Relaxed structures from a DFT study of randomly placed interstitial H atoms in Al3Sc (Pm-3m); 5.8 per 100 lattice sites, begun on the site that a DFT search chose

They can include metastable forms, forms that only their symmetry keeps from distorting, and reference structures, such as a clean host or a free molecule. Many lattices were held, and may come from another functional. Learned potentials proposed many of the starting structures, and made any amorphous part.

A periodic cell (156 Al, 12 H and 52 Sc atoms), relaxed in PBEsol with the lattice free:
220
Lattice="0.0025 8.166 -12.2601 -0.0016 12.2465 8.1716 16.3227 0.0001 -0.0033" pbc="T T T"
Sc 12.258 8.198 -12.209
Al 14.418 8.133 -10.215
Al 2.048 8.172 -10.209
Al 6.121 8.178 -10.217
Al 10.156 8.164 -10.214
H 12.593 8.496 -10.212
Al 0.015 10.218 -10.217
Al 4.084 10.202 -10.215
Al 8.162 10.207 -10.224
Al 12.199 10.326 -10.216
Al 2.056 6.126 -8.168
Al 6.112 6.134 -8.193
Al 10.231 6.136 -8.198
Al 14.318 6.126 -8.176
Sc 0.017 8.178 -8.158
Sc 4.083 8.172 -8.17
Sc 8.163 8.184 -8.171
Sc 12.272 8.194 -8.225
Al 2.05 10.209 -8.158
Al 6.121 10.205 -8.172
Al 10.2 10.212 -8.169
Al 14.305 10.223 -8.166
Sc 0.012 12.236 -8.163
Sc 4.074 12.237 -8.169
Sc 8.166 12.244 -8.172
Sc 12.237 12.235 -8.156
Al 6.114 14.159 -8.218
Al 10.194 14.296 -8.16
Al 14.277 14.227 -8.143
Al 2.051 14.292 -8.149
Al 8.14 6.134 -6.255
Al 10.227 4.097 -6.156
Al 12.251 6.136 -6.233
Al 10.222 8.172 -6.152
Al 6.125 12.222 -6.164
Al 2.051 16.331 -6.152
Al 10.222 16.34 -6.152
Al 6.122 4.094 -6.141
Al 14.305 4.092 -6.147
Al 0.033 6.127 -6.141
Al 4.081 6.125 -6.141
Al 2.046 8.167 -6.117
Al 6.12 8.162 -6.134
Al 14.299 8.162 -6.134
Al 0.01 10.207 -6.113
Al 4.085 10.207 -6.119
Al 8.167 10.208 -6.122
Al 12.248 10.209 -6.122
Al 2.056 12.249 -6.11
Al 14.289 12.248 -6.124
Al 10.193 12.251 -6.114
Al 0.013 14.289 -6.125
Al 4.083 14.273 -6.117
Al 8.169 14.281 -6.113
Al 12.234 14.291 -6.126
Al 14.286 16.32 -6.076
Al 6.122 16.434 -6.032
H 8.41 6.128 -4.407
H 0.307 18.384 -4.392
H 8.512 18.395 -4.424
Sc 0.014 4.062 -4.107
Sc 4.083 4.069 -4.101
Sc 8.17 4.131 -4.109
Sc 12.258 4.106 -4.1
Al 2.059 6.118 -4.099
Al 6.059 6.119 -4.082
Al 10.249 6.129 -4.083
H 12.46 6.122 -4.079
Al 14.387 6.11 -4.111
Sc 8.168 8.122 -4.099
Sc 12.254 8.145 -4.098
Sc 4.084 8.164 -4.089
Al 6.132 10.142 -4.094
Al 2.056 10.214 -4.077
Al 10.197 10.214 -4.089
Al 14.281 10.216 -4.083
Sc 0.004 12.249 -4.092
Sc 4.141 12.252 -4.064
Sc 8.113 12.253 -4.068
Sc 12.246 12.254 -4.09
Al 2.049 14.282 -4.091
Al 10.2 14.287 -4.084
Al 14.297 14.293 -4.089
Al 6.138 14.398 -4.132
Sc 4.077 16.325 -4.092
Sc 12.244 16.323 -4.092
Sc 0.022 16.378 -4.099
Sc 8.187 16.389 -4.1
Al 2.152 18.377 -4.052
Al 14.236 18.38 -4.079
Sc 0.019 20.375 -4.103
Sc 8.176 20.378 -4.106
Sc 16.321 8.167 -4.036
Al 6.069 18.402 -4.049
Al 10.328 18.388 -4.046
H 6.127 12.578 -3.714
Al 4.095 2.034 -2.059
Al 8.168 2.042 -2.066
Al 12.246 2.044 -2.054
Al 2.071 4.043 -2.051
Al 6.121 4.07 -2.058
Al 10.192 4.092 -2.059
Al 0.099 6 -2.1
Al 12.247 6.108 -2.064
Al 10.193 8.15 -2.052
Al 14.282 12.245 -2.055
Al 2.049 12.253 -2.051
Al 10.195 12.251 -2.051
Al 0.017 14.29 -2.061
Al 12.249 14.287 -2.056
Al 14.308 16.33 -2.054
Al 0.007 2.046 -2.039
Al 14.289 4.077 -2.048
Al 4.086 6.105 -2.05
Al 8.123 6.117 -2.004
H 15.988 7.812 -2.042
Al 2.102 8.17 -2.044
Al 6.119 8.157 -2.041
Al 14.171 8.211 -2.047
Al 4.09 10.196 -2.038
Al 8.164 10.197 -2.042
Al 12.208 10.223 -2.048
Al 0.023 10.262 -2.04
Al 4.091 14.298 -2.033
Al 8.171 14.303 -2.033
Al 2.055 16.326 -2.045
Al 6.129 16.332 -2.035
Al 10.215 16.336 -2.048
Al 12.27 18.321 -2.033
Al 0.026 18.359 -1.983
Al 4.096 18.379 -2.03
Al 8.148 18.383 -1.991
Al 6.135 12.197 -1.913
H 11.999 6.109 -0.132
Sc 4.075 0.015 -0.007
Al 2.041 2.041 -0.001
Al 6.128 2.028 -0.021
Al 10.197 2.044 -0.011
Al 14.304 2.058 0.002
Sc 0.01 4.121 0.012
Sc 4.088 4.06 -0.005
Sc 8.157 4.067 -0.009
Sc 12.225 4.1 -0.009
Al 2.111 6.106 -0.016
Al 6.112 6.101 -0.002
Al 10.09 6.114 0.02
Al 14.235 6.089 -0.035
Sc 12.227 8.13 0.003
Sc 16.319 8.113 -0.042
Sc 4.079 8.153 -0.001
Sc 8.157 8.166 -0.005
Al 2.035 10.198 0.002
Al 6.112 10.186 0.026
Al 10.21 10.196 -0.005
Al 14.277 10.22 -0.017
Sc 4.074 12.244 -0.009
Sc 0 12.252 -0.007
Sc 12.241 12.258 -0.017
Al 2.051 14.282 -0.008
Al 6.128 14.302 -0.003
Al 10.209 14.301 -0.007
Al 14.297 14.29 -0.023
Sc 0.02 16.318 -0.003
Sc 4.086 16.333 -0.004
Sc 8.17 16.336 -0.008
Sc 12.265 16.324 -0.014
Sc 8.184 12.237 0.051
H 16.076 6.107 0.297
Al 14.277 8.114 1.935
Al 6.116 4.045 2.023
Al 2.051 4.072 2.048
Al 10.179 4.104 2.049
Al 4.068 6.105 2.047
Al 6.096 8.139 1.99
Al 2.041 8.152 2.048
Al 8.113 10.086 2.047
Al -0.001 10.208 2.019
Al 4.063 10.195 2.037
Al 12.234 10.204 2.017
H 8.513 11.908 2.04
Al 2.036 12.237 2.03
Al 6.066 12.271 2.03
Al 10.324 12.312 2.033
Al 14.286 12.254 2.013
Al 0.008 14.283 2.029
Al 4.08 14.287 2.03
Al 12.278 14.314 2.03
Al 8.156 14.355 2.034
Al 2.051 16.325 2.032
Al 14.286 4.084 2.055
Al 8.132 6.115 2.052
Al 12.238 6.11 2.129
Al 10.198 8.147 2.057
Al 0.035 6.115 2.155
H 14.277 8.473 3.765
Al 6.104 10.27 4.038
Sc 8.184 12.254 4.023
Sc 4.132 8.148 4.094
Sc 8.103 8.149 4.105
Sc 12.29 8.177 4.079
Sc 16.272 8.174 4.076
Al 2.053 10.196 4.067
Al 10.224 10.195 4.083
Al 14.275 10.318 4.094
Sc 0.005 12.254 4.077
Sc 4.071 12.254 4.074
Sc 12.248 12.252 4.072
Al 2.048 14.281 4.073
Al 6.13 14.294 4.067
Al 10.213 14.305 4.074
Al 14.287 14.289 4.076
H 6.114 7.791 4.436
Al 8.134 10.234 6.005
Al 16.293 10.213 6.018
Al 4.078 10.22 6.105
Al 12.252 10.222 6.117
Al 6.127 12.247 6.109
Al 2.051 12.257 6.11
Al 10.226 12.27 6.113
Al 14.28 12.283 6.136

A periodic cell (156 Al, 12 H and 52 Sc atoms), relaxed in PBEsol with the lattice free:
220
Lattice="-12.2652 -8.1798 -4.082 -8.1828 4.085 12.2738 -4.0816 12.2675 -8.1802" pbc="T T T"
Al -12.316 5.991 -10.27
Al -14.336 4.048 -10.226
Al -14.445 6.117 -8.253
Al -14.293 -2.026 -8.167
Al -14.301 2.051 -8.167
Sc -16.36 4.078 -8.171
Al -10.15 6.106 -8.184
Sc -12.273 8.092 -8.214
Sc -8.172 8.155 -8.168
Al -6.197 10.194 -8.155
Sc -12.27 4.141 -8.146
H -12.663 6.117 -7.764
Al -12.256 -2.029 -6.109
Al -14.295 0.017 -6.123
Al -10.207 0.014 -6.098
Al -16.345 2.05 -6.13
Al -12.253 2.055 -6.115
Al -8.157 2.062 -6.122
Al -18.395 4.083 -6.136
Al -14.319 4.084 -6.114
Al -10.199 4.096 -6.116
Al -16.356 6.13 -6.133
Al -8.168 6.131 -6.12
Al -14.324 8.174 -6.13
Al -10.216 8.156 -6.122
Al -6.122 8.168 -6.129
Al -8.175 10.203 -6.13
Al -4.1 10.212 -6.086
Al -6.126 12.246 -6.148
Al -12.197 6.13 -6
Sc -12.279 -4.083 -4.086
Al -14.3 -2.031 -4.082
Al -10.21 -2.038 -4.071
Sc -16.329 0.012 -4.099
Sc -12.253 0.008 -4.073
Sc -8.117 0.022 -4.062
Al -18.385 2.052 -4.093
Al -14.294 2.056 -4.081
Al -10.199 2.053 -4.077
Al -6.116 2.182 -4.142
Sc -16.349 4.103 -4.096
Sc -12.253 4.087 -4.076
Sc -8.163 4.1 -4.077
Sc -4.064 4.11 -4.09
Al -18.389 6.131 -4.095
Al -14.313 6.134 -4.094
Al -6.118 6.142 -4.08
Sc -16.356 8.171 -4.092
Sc -12.264 8.173 -4.084
Sc -8.165 8.173 -4.085
Sc -4.074 8.176 -4.081
Al -14.314 10.205 -4.097
Al -10.216 10.2 -4.096
Al -6.125 10.214 -4.09
Sc -8.171 12.252 -4.1
Al -10.193 6.133 -4.042
H -6.117 0.393 -3.717
Al -12.314 -6.162 -2.076
Al -18.369 0.006 -2.091
Al -12.22 2.047 -2.055
Al -16.358 2.06 -2.103
Al -18.384 4.129 -2.066
Al -14.302 4.101 -2.05
Al -20.424 6.111 -2.051
Al -6.119 8.19 -2.05
Al -8.168 10.213 -2.051
Al -8.178 14.291 -2.052
H -7.809 -4.481 -2.036
Al -14.323 -4.085 -2.041
Al -10.295 -4.099 -2.049
Al -16.337 -2.006 -2.031
Al -12.274 -2.045 -2.039
Al -8.202 -2.017 -2.028
Al -14.308 0.005 -2.042
Al -10.214 0.003 -2.038
Al -8.167 2.069 -2.015
Al -4.109 2.077 -2.045
Al -10.199 4.095 -2.024
Al -6.124 4.106 -2.031
Al -2.041 4.095 -2.046
Al -16.341 6.125 -2.036
Al -12.261 6.134 -2.037
Al -8.16 6.142 -2.032
Al -4.073 6.149 -2.047
Al -18.381 8.154 -2.024
Al -14.309 8.163 -2.044
Al -10.215 8.174 -2.039
Al -16.345 10.188 -2.035
Al -12.268 10.2 -2.048
Al -10.214 12.214 -2.031
Al -6.122 -0.079 -1.928
Al -14.204 2.048 -0.098
Al -18.438 2.19 -0.104
Al -14.32 -6.149 -0.013
Sc -16.413 -4.121 -0.009
Sc -12.288 -4.098 -0.003
Al -10.231 -2.065 0.005
Al -6.144 -2.088 0.033
Al -14.337 -2.046 0.008
Sc -12.263 -0.011 0.004
Sc -8.179 -0.015 -0.002
Sc -4.086 -0.014 -0.004
Sc -16.387 0.09 0.039
Al -10.206 2.042 0.015
Al -6.125 2.039 -0.006
Al -2.05 2.039 -0.021
Sc -16.33 4.042 0.03
Sc -20.442 4.089 0.019
Sc -12.259 4.099 0.003
Sc -4.066 4.104 -0.016
Al -18.38 6.112 0.02
Al -14.3 6.124 0.02
Al -10.217 6.142 0.016
Al -6.106 6.178 -0.024
Sc -20.432 8.146 0.004
Sc -16.339 8.149 0.019
Sc -12.261 8.17 0.006
Sc -8.17 8.184 -0.008
Al -18.381 10.163 0.016
Al -14.308 10.193 0.001
Al -10.213 10.207 -0.002
Sc -12.261 12.22 -0.008
Sc -8.165 12.261 -0.016
Al -10.198 14.285 -0.007
Sc -8.154 4.104 0.057
Al -22.375 6.111 0.052
H -15.987 2.07 0.448
H -18.375 0.471 0.465
Al -5.998 4.13 1.908
Al -12.261 14.16 1.918
Al -14.329 -4.12 2.02
Al -16.359 -2.059 2.049
Al -12.285 -2.058 2.043
Al -8.19 -2.079 2.034
Al -14.307 0.003 2.009
Al -10.219 -0.028 2.038
Al -6.131 -0.02 2.029
Al -12.32 2.042 1.956
Al -8.195 1.963 2.024
Al -4.064 2.011 2.019
Al -10.253 4.076 2.047
H -7.806 4.433 2.036
Al -8.166 10.228 2.029
Al -14.326 12.238 2.047
Al -10.185 12.228 2.033
Al -20.432 2.072 2.095
Al -22.478 4.098 2.071
Al -18.395 4.088 2.085
Al -14.283 4.101 2.082
Al -20.417 6.137 2.09
Al -16.345 6.126 2.064
Al -12.238 6.131 2.07
Al -8.207 6.268 2.057
Al -18.38 8.155 2.068
Al -14.294 8.163 2.059
Al -10.219 8.209 2.059
Al -16.345 10.185 2.055
Al -12.259 10.209 2.055
Al -18.281 12.304 2.065
Al -18.383 -0.069 2.216
Al -16.398 2.061 2.224
H -6.123 3.675 3.674
H -11.941 14.291 3.726
H -11.88 2.02 3.772
Sc -8.107 4.087 4.031
Sc -12.278 16.284 4.025
Sc -16.349 -4.113 4.096
Al -14.312 -2.162 4.056
Al -18.396 -2.072 4.15
Sc -20.444 0.015 4.117
Sc -16.31 -0.03 4.129
Sc -12.296 0.021 4.094
Sc -8.177 -0.034 4.09
Al -10.078 2.024 4.132
Al -14.351 2.091 4.114
Sc -12.221 4.029 4.146
Sc -20.436 4.101 4.124
Sc -16.365 4.114 4.117
Al -18.396 6.146 4.125
Al -14.28 6.138 4.101
Al -10.19 6.149 4.1
Al -6.101 6.168 4.103
Sc -16.334 8.167 4.106
Sc -12.245 8.189 4.096
Sc -8.104 8.217 4.123
Al -14.294 10.221 4.092
Al -10.21 10.228 4.098
Sc -12.254 12.305 4.08
Al -6.136 1.898 4.153
Al -18.409 2.056 4.17
H -14.302 -0.326 4.413
Al -18.336 -4.102 6.145
Al -10.216 -0.017 6.134
H -11.862 3.713 6.144
Al -14.353 4.094 6.099
Al -10.069 4.137 6.135
Al -12.255 6.196 6.128
Al -14.294 8.219 6.128
Al -10.199 8.191 6.138
Al -12.247 10.24 6.134
Al -16.357 -2.08 6.166
Al -20.434 -2.002 6.152
Al -18.395 -0.004 6.169
Al -12.361 1.918 6.204
Al -16.348 2.036 6.178
Al -8.151 2.015 6.159
Al -6.145 4.094 6.198
Al -8.14 6.141 6.158
Al -14.337 -0.029 6.265
Sc -12.3 4.094 8.139
Al -18.428 -2.072 8.19
Sc -16.363 -0.038 8.248
Sc -12.266 -0.043 8.194
Al -14.321 1.991 8.216
Al -10.24 2.006 8.156
Al -10.212 6.144 8.176
Sc -8.192 4.063 8.251
Al -12.244 2.029 10.227
H -8.563 3.686 10.226
Al -10.356 4.149 10.207

A periodic cell (156 Al, 12 H and 52 Sc atoms), relaxed in PBEsol with the lattice free:
220
Lattice="-4.0868 12.2529 -0.0008 -0.0031 0 -16.3523 -16.3554 -4.087 -0.0031" pbc="T T T"
Al -10.209 -2.053 -16.342
Sc -8.16 0.044 -16.301
Al -2.155 2.035 -16.324
Sc -12.249 8.104 -16.34
Sc -16.413 8.181 -16.339
H -8.438 2.035 -16.039
H -11.915 6.132 -15.999
H -18.403 8.498 -16.009
Al -12.213 2.054 -14.431
Al -16.35 -2.033 -14.257
Al -12.271 -2.027 -14.289
Al -6.006 -0.062 -14.317
Al -14.338 0.005 -14.319
Al -10.283 -0.021 -14.296
Al -2.043 -0.004 -14.322
H -7.805 0.405 -14.315
Al -16.367 2.037 -14.336
Al -4.08 2.047 -14.314
Al -18.409 4.085 -14.321
Al -14.345 4.09 -14.332
Al -10.234 4.116 -14.291
Al -6.116 4.072 -14.314
Al -2.042 4.084 -14.314
Al -16.375 6.125 -14.313
Al -8.169 6.109 -14.288
Al -4.088 6.127 -14.316
Al -14.325 8.177 -14.31
Al -10.209 8.161 -14.292
Al -6.129 8.157 -14.31
Al -12.28 10.159 -14.314
Al -8.145 10.186 -14.311
Al -4.091 10.207 -14.321
Al -8.238 2.184 -14.231
Al -12.331 6.13 -14.185
Al -18.409 8.119 -14.196
H -12.697 2.04 -12.65
Al -14.32 -2.034 -12.263
Al -10.233 -2.027 -12.264
Sc -16.368 -0.001 -12.261
Sc -4.084 -0.016 -12.263
Sc -12.312 0.053 -12.27
Sc -8.149 0.059 -12.3
Al -10.257 2.033 -12.258
Al -2.049 2.027 -12.286
Al -18.404 2.057 -12.271
Al -5.982 2.05 -12.278
Sc -12.304 4.03 -12.281
Sc -16.372 4.096 -12.277
Sc -4.075 4.095 -12.269
Al -10.216 6.122 -12.253
Al -6.13 6.11 -12.284
Sc -16.366 8.173 -12.266
Sc -12.272 8.173 -12.262
Sc -8.174 8.166 -12.264
Sc -4.081 8.168 -12.271
Al -10.222 10.199 -12.266
Al -6.128 10.213 -12.271
Sc -4.1 12.247 -12.265
Al -14.464 2.044 -12.211
Sc -8.166 4.046 -12.191
Al -18.408 6.117 -12.244
Al -14.338 6.136 -12.246
H -7.8 2.049 -11.884
Al -2.047 4.036 -10.325
Al -14.33 4.102 -10.267
Al -6.127 8.12 -10.335
Al -16.368 -2.055 -10.216
Al -12.282 -2.035 -10.229
Al -8.181 -2.034 -10.23
Al -14.336 -0.026 -10.221
Al -10.246 -0.003 -10.223
Al -6.109 -0.027 -10.207
Al -2.046 -0.006 -10.228
Al -12.277 2.031 -10.161
Al -4.074 2.029 -10.2
Al -16.394 2.058 -10.211
H -8.512 3.733 -10.209
Al -18.4 4.09 -10.219
Al -10.356 4.125 -10.21
Al -6.052 4.108 -10.199
Al -16.37 6.131 -10.216
Al -12.296 6.141 -10.227
Al -4.084 6.139 -10.22
Al -8.163 6.172 -10.212
Al -18.406 8.172 -10.229
Al -14.321 8.187 -10.232
Al -10.224 8.165 -10.216
Al -8.178 10.214 -10.227
Al -4.082 10.218 -10.228
Al -8.182 1.914 -10.086
H -2.048 4.424 -8.504
H -6.137 8.5 -8.513
Al -10.228 -2.051 -8.186
Al -14.33 -2.042 -8.175
Sc -16.422 0.004 -8.179
Sc -12.281 -0.013 -8.169
Sc -8.173 -0.02 -8.158
Sc -4.093 -0.013 -8.166
Al -14.335 1.919 -8.217
Al -6.108 2.04 -8.174
Al -2.044 1.977 -8.151
Al -10.257 2.051 -8.174
Sc -16.308 4.082 -8.157
Sc -12.332 4.083 -8.154
Sc -8.189 4.072 -8.223
Sc -4.028 4.086 -8.173
Al -18.398 6.116 -8.175
Al -10.224 6.134 -8.182
Al -6.127 6.065 -8.157
Al -14.321 6.192 -8.2
Sc -20.436 8.158 -8.177
Sc -16.364 8.178 -8.187
Sc -12.268 8.176 -8.188
Sc -8.131 8.186 -8.183
Sc -4.145 8.187 -8.182
Al -10.215 10.2 -8.176
Al -18.413 2.172 -8.125
Al -6.134 10.322 -8.123
H -14.325 3.741 -7.814
Al -10.229 0.041 -6.248
Al -12.274 -2.056 -6.148
Al -16.36 -2.043 -6.13
Al -14.323 -0.001 -6.123
Al -6.128 -0.006 -6.127
Al -2.048 0.013 -6.109
Al -16.375 2.036 -6.116
Al -12.272 2.032 -6.119
Al -4.091 2.037 -6.13
Al -8.179 2.051 -6.141
Al -18.411 4.113 -6.125
Al -10.221 4.089 -6.146
Al -6.132 4.081 -6.145
Al -2.052 4.076 -6.069
Al -16.364 6.14 -6.135
Al -12.266 6.143 -6.143
Al -8.178 6.124 -6.147
Al -4.088 6.135 -6.127
Al -18.404 8.169 -6.137
Al -14.31 8.168 -6.145
Al -10.213 8.169 -6.143
Al -6.135 8.154 -6.073
Al -12.254 10.189 -6.144
Al -8.175 10.207 -6.122
Al -4.093 10.212 -6.123
Al -14.322 4.147 -6.013
H -10.223 -0.342 -4.434
Al -14.295 -2.035 -4.123
Sc -16.359 0.007 -4.088
Sc -12.213 -0.016 -4.102
Sc -8.225 -0.02 -4.114
Sc -4.092 -0.005 -4.09
Al -14.31 2.033 -4.098
Al -6.14 2.032 -4.107
Al -2.059 2.044 -4.086
Al -10.222 2.101 -4.079
Sc -16.365 4.093 -4.091
Sc -12.27 4.096 -4.1
Sc -8.169 4.094 -4.104
Sc -4.097 4.086 -4.092
Al -18.403 6.132 -4.092
Al -10.215 6.13 -4.107
Al -6.131 6.128 -4.095
Al -2.052 6.137 -4.091
Al -14.316 6.151 -4.067
Sc -16.356 8.174 -4.098
Sc -12.255 8.171 -4.094
Sc -8.18 8.17 -4.085
Sc -4.089 8.172 -4.081
Al -10.218 10.212 -4.086
Al -6.135 10.213 -4.083
Sc -4.09 12.248 -4.091
Al -10.216 -2.161 -4.037
Al -16.302 -2.042 -2.176
Al -14.295 0.019 -2.072
Al -6.141 -0.011 -2.057
Al -2.051 -0.008 -2.056
Al -16.355 2.046 -2.056
Al -8.155 2.034 -2.116
Al -4.083 2.04 -2.07
Al -12.288 2.055 -2.065
Al -18.405 4.084 -2.052
Al -14.318 4.086 -2.052
Al -10.217 4.097 -2.064
Al -6.127 4.081 -2.059
Al -2.058 4.095 -2.065
Al -12.282 6.132 -2.101
Al -8.15 6.122 -2.063
Al -4.091 6.13 -2.056
Al -18.393 8.161 -2.106
Al -12.256 -2.042 -2.049
Al -10.204 0.009 -1.991
Al -16.364 6.132 -2.048
Al -14.313 8.157 -2.014
Al -10.22 8.164 -2.049
Al -6.132 8.173 -2.044
Al -12.265 10.208 -2.023
Al -8.179 10.204 -2.05
Al -4.089 10.212 -2.041
H -16.697 -2.04 -0.364
Al -10.309 2.055 -0.081
Sc -16.321 -4.028 -0.01
Al -14.253 -1.927 -0.038
Sc -16.373 -0.047 -0.028
Sc -12.258 0.002 -0.007
Sc -4.083 -0.019 -0.016
Al -14.326 2.045 -0.012
Al -6.047 2.048 -0.038
Sc -8.171 4.039 -0.012
Sc -16.363 4.076 -0.015
Sc -12.265 4.148 -0.001
Sc -4.077 4.098 -0.014
Al -18.414 6.074 -0.025
Al -14.383 6.136 -0.013
Al -10.094 6.12 -0.042
Al -6.136 6.119 -0.002
Al -2.043 6.127 -0.011
Sc -8.175 8.165 -0.002
Sc -4.096 8.157 -0.004
Al -10.224 10.197 0
Al -6.118 10.209 -0.005
